Relaxed crystal structures

CuCo2F9 (C2), relaxed in r2SCAN+U:
{"group": "C2", "cell": {"a": 9.275, "b": 5.333, "c": 6.533, "beta": 90.34}, "sites": [["Cu", "2a", 0, 0, 0], ["Co", "4c", 0.1668, 0.5038, 0.3307], ["F", "2b", 0, 0.5162, 0.5], ["F", "4c", 0.0848, 0.2422, 0.1678], ["F", "4c", 0.0866, 0.7428, 0.1615], ["F", "4c", 0.1625, 0.9958, 0.8322], ["F", "4c", 0.2494, 0.2786, 0.508]]}

KCuCoF6 (P4/nmm), relaxed in r2SCAN+U:
{"group": "P4/nmm", "origin": 1, "cell": {"a": 5.479, "c": 8.186}, "sites": [["Co", "2a", 0, 0, 0], ["Cu", "2b", 0, 0, 0.5], ["K", "2c", 0, 0.5, 0.2589], ["F", "4d", 0.25, 0.25, 0], ["F", "4e", 0.25, 0.25, 0.5], ["F", "4f", 0, 0, 0.2258]]}

KNiCoF6 (P4/nmm), relaxed in r2SCAN+U:
{"group": "P4/nmm", "origin": 1, "cell": {"a": 5.569, "c": 7.816}, "sites": [["Co", "2a", 0, 0, 0], ["Ni", "2b", 0, 0, 0.5], ["K", "2c", 0, 0.5, 0.2704], ["F", "4d", 0.25, 0.25, 0], ["F", "4e", 0.25, 0.25, 0.5], ["F", "4f", 0, 0, 0.2348]]}

KNiCoF6 (Cccm), relaxed in r2SCAN+U:
{"group": "Cccm", "cell": {"a": 7.79, "b": 7.875, "c": 7.863}, "sites": [["Co", "4a", 0, 0, 0.25], ["Ni", "4b", 0, 0.5, 0.25], ["K", "4e", 0.25, 0.25, 0], ["F", "4c", 0, 0, 0], ["F", "4d", 0, 0.5, 0], ["F", "8g", 0.2385, 0, 0.25], ["F", "8h", 0, 0.2457, 0.25]]}

RbAgCoF6 (P4/nmm), relaxed in r2SCAN+U:
{"group": "P4/nmm", "origin": 1, "cell": {"a": 5.767, "c": 8.755}, "sites": [["Co", "2a", 0, 0, 0], ["Ag", "2b", 0, 0, 0.5], ["Rb", "2c", 0, 0.5, 0.2449], ["F", "4d", 0.25, 0.25, 0], ["F", "4e", 0.25, 0.25, 0.5], ["F", "4f", 0, 0, 0.2071]]}
